Relaxed structures: RbCN

In RbCN, a fraction x of the Rb atoms was replaced by Cs. Every composition used one cell of 12 atoms with 4 of these sites, and the atoms and the lattice relaxed.

RbCN (Pmmn), relaxed in AM05 (Quantum ESPRESSO):
{"group": "Pmmn", "origin": 2, "cell": {"a": 4.506, "b": 6.54, "c": 5.512}, "sites": [["C", "2b", 0.25, 0.75, 0.3498], ["N", "2b", 0.25, 0.75, 0.1349], ["Rb", "2a", 0.25, 0.25, 0.2332]]}

RbCN (Pmmn), relaxed in N12 (VASP):
{"group": "Pmmn", "origin": 2, "cell": {"a": 4.466, "b": 6.514, "c": 5.488}, "sites": [["C", "2b", 0.25, 0.75, 0.3399], ["N", "2b", 0.25, 0.75, 0.1283], ["Rb", "2a", 0.25, 0.25, 0.2374]]}

RbCN (Pmmn), relaxed in r2SCAN+D4 (our DFT code):
{"group": "Pmmn", "origin": 2, "cell": {"a": 4.453, "b": 6.403, "c": 5.504}, "sites": [["C", "2b", 0.25, 0.75, 0.3567], ["N", "2b", 0.25, 0.75, 0.1442], ["Rb", "2a", 0.25, 0.25, 0.2244]]}

RbCN (Pmmn), relaxed in r2SCAN0 (our DFT code):
{"group": "Pmmn", "origin": 2, "cell": {"a": 4.466, "b": 6.402, "c": 5.473}, "sites": [["C", "2b", 0.25, 0.75, 0.3548], ["N", "2b", 0.25, 0.75, 0.1427], ["Rb", "2a", 0.25, 0.25, 0.2244]]}

CsRb3C4N4 (Fmm2), relaxed in PBEsol (our DFT code):
{"group": "Fmm2", "cell": {"a": 9.003, "b": 13.004, "c": 10.969}, "sites": [["C", "8c", 0, 0.2471, 0.3252], ["C", "8d", 0.2326, 0, 0.1745], ["Cs", "4a", 0, 0, 0.8785], ["N", "8c", 0, 0.242, 0.4323], ["N", "8d", 0.2408, 0, 0.5695], ["Rb", "4a", 0, 0, 0.386], ["Rb", "8b", 0.25, 0.25, 0.1161]]}

CsRb3C4N4 (Fmm2), relaxed in r2SCAN (our DFT code):
{"group": "Fmm2", "cell": {"a": 9.15, "b": 13.075, "c": 11.047}, "sites": [["C", "8c", 0, 0.246, 0.3241], ["C", "8d", 0.2311, 0, 0.1753], ["Cs", "4a", 0, 0, 0.8819], ["N", "8c", 0, 0.2421, 0.4299], ["N", "8d", 0.2382, 0, 0.5725], ["Rb", "4a", 0, 0, 0.3882], ["Rb", "8b", 0.25, 0.25, 0.1132]]}

CsRb3C4N4 (Fmm2), relaxed in N12 (VASP):
{"group": "Fmm2", "cell": {"a": 9.126, "b": 13.235, "c": 11.029}, "sites": [["C", "8c", 0, 0.2451, 0.324], ["C", "8d", 0.2381, 0, 0.1759], ["Cs", "4a", 0, 0, 0.8825], ["N", "8c", 0, 0.2434, 0.4293], ["N", "8d", 0.2409, 0, 0.572], ["Rb", "4a", 0, 0, 0.3864], ["Rb", "8b", 0.25, 0.25, 0.1143]]}

CsRbC2N2 (Pmm2), relaxed in HSE06 (our DFT code):
{"group": "Pmm2", "cell": {"a": 4.681, "b": 6.742, "c": 5.633}, "sites": [["C", "1b", 0, 0.5, 0.6528], ["C", "1c", 0.5, 0, 0.3447], ["Cs", "1d", 0.5, 0.5, 0.2335], ["N", "1b", 0, 0.5, 0.8598], ["N", "1c", 0.5, 0, 0.1375], ["Rb", "1a", 0, 0, 0.7717]]}

CsRbC2N2 (Pmm2), relaxed in PBEsol (our DFT code):
{"group": "Pmm2", "cell": {"a": 4.585, "b": 6.614, "c": 5.574}, "sites": [["C", "1b", 0, 0.5, 0.653], ["C", "1c", 0.5, 0, 0.3448], ["Cs", "1d", 0.5, 0.5, 0.2374], ["N", "1b", 0, 0.5, 0.864], ["N", "1c", 0.5, 0, 0.1336], ["Rb", "1a", 0, 0, 0.7672]]}

CsRbC2N2 (Pmm2), relaxed in r2SCAN (our DFT code):
{"group": "Pmm2", "cell": {"a": 4.662, "b": 6.659, "c": 5.632}, "sites": [["C", "1b", 0, 0.5, 0.6501], ["C", "1c", 0.5, 0, 0.3477], ["Cs", "1d", 0.5, 0.5, 0.2306], ["N", "1b", 0, 0.5, 0.8578], ["N", "1c", 0.5, 0, 0.1398], ["Rb", "1a", 0, 0, 0.774]]}

CsRbC2N2 (Pmm2), relaxed in AM05 (Quantum ESPRESSO):
{"group": "Pmm2", "cell": {"a": 4.677, "b": 6.768, "c": 5.636}, "sites": [["C", "1b", 0, 0.5, 0.6552], ["C", "1c", 0.5, 0, 0.3424], ["Cs", "1d", 0.5, 0.5, 0.2383], ["N", "1b", 0, 0.5, 0.8654], ["N", "1c", 0.5, 0, 0.132], ["Rb", "1a", 0, 0, 0.7667]]}

CsRbC2N2 (Pmm2), relaxed in N12 (VASP):
{"group": "Pmm2", "cell": {"a": 4.662, "b": 6.729, "c": 5.589}, "sites": [["C", "1b", 0, 0.5, 0.6408], ["C", "1c", 0.5, 0, 0.3589], ["Cs", "1d", 0.5, 0.5, 0.2255], ["N", "1b", 0, 0.5, 0.8487], ["N", "1c", 0.5, 0, 0.1509], ["Rb", "1a", 0, 0, 0.7752]]}

CsRbC2N2 (Pmm2), relaxed in r2SCAN+D4 (our DFT code):
{"group": "Pmm2", "cell": {"a": 4.633, "b": 6.637, "c": 5.642}, "sites": [["C", "1b", 0, 0.5, 0.6484], ["C", "1c", 0.5, 0, 0.3489], ["Cs", "1d", 0.5, 0.5, 0.2294], ["N", "1b", 0, 0.5, 0.8556], ["N", "1c", 0.5, 0, 0.1414], ["Rb", "1a", 0, 0, 0.7763]]}

CsRbC2N2 (Pmm2), relaxed in r2SCAN0 (our DFT code):
{"group": "Pmm2", "cell": {"a": 4.653, "b": 6.645, "c": 5.605}, "sites": [["C", "1b", 0, 0.5, 0.6486], ["C", "1c", 0.5, 0, 0.349], ["Cs", "1d", 0.5, 0.5, 0.2281], ["N", "1b", 0, 0.5, 0.8557], ["N", "1c", 0.5, 0, 0.1418], ["Rb", "1a", 0, 0, 0.7768]]}

Cs3RbC4N4 (Fmm2), relaxed in r2SCAN (our DFT code):
{"group": "Fmm2", "cell": {"a": 9.503, "b": 13.633, "c": 11.149}, "sites": [["C", "8c", 0, 0.2441, 0.6706], ["C", "8d", 0.224, 0, 0.3269], ["Cs", "4a", 0, 0, 0.6254], ["Cs", "8b", 0.25, 0.25, 0.3851], ["N", "8c", 0, 0.2256, 0.0725], ["N", "8d", 0.2464, 0, 0.9289], ["Rb", "4a", 0, 0, 0.1066]]}

Cs3RbC4N4 (Fmm2), relaxed in N12 (VASP):
{"group": "Fmm2", "cell": {"a": 9.455, "b": 13.811, "c": 11.123}, "sites": [["C", "8c", 0, 0.2419, 0.6645], ["C", "8d", 0.2276, 0, 0.3312], ["Cs", "4a", 0, 0, 0.6307], ["Cs", "8b", 0.25, 0.25, 0.3806], ["N", "8c", 0, 0.2225, 0.0698], ["N", "8d", 0.2482, 0, 0.4342], ["Rb", "4a", 0, 0, 0.1087]]}

CsCN (Pmmn), relaxed in N12 (VASP):
{"group": "Pmmn", "origin": 2, "cell": {"a": 4.795, "b": 6.921, "c": 5.718}, "sites": [["C", "2b", 0.25, 0.75, 0.3357], ["Cs", "2a", 0.25, 0.25, 0.239], ["N", "2b", 0.25, 0.75, 0.1324]]}

CsCN (Pmmn), relaxed in r2SCAN+D4 (our DFT code):
{"group": "Pmmn", "origin": 2, "cell": {"a": 4.783, "b": 6.807, "c": 5.723}, "sites": [["C", "2b", 0.25, 0.75, 0.3503], ["Cs", "2a", 0.25, 0.25, 0.2273], ["N", "2b", 0.25, 0.75, 0.1458]]}

CsCN (Pmmn), relaxed in r2SCAN0 (our DFT code):
{"group": "Pmmn", "origin": 2, "cell": {"a": 4.808, "b": 6.824, "c": 5.701}, "sites": [["C", "2b", 0.25, 0.75, 0.3495], ["Cs", "2a", 0.25, 0.25, 0.226], ["N", "2b", 0.25, 0.75, 0.1458]]}
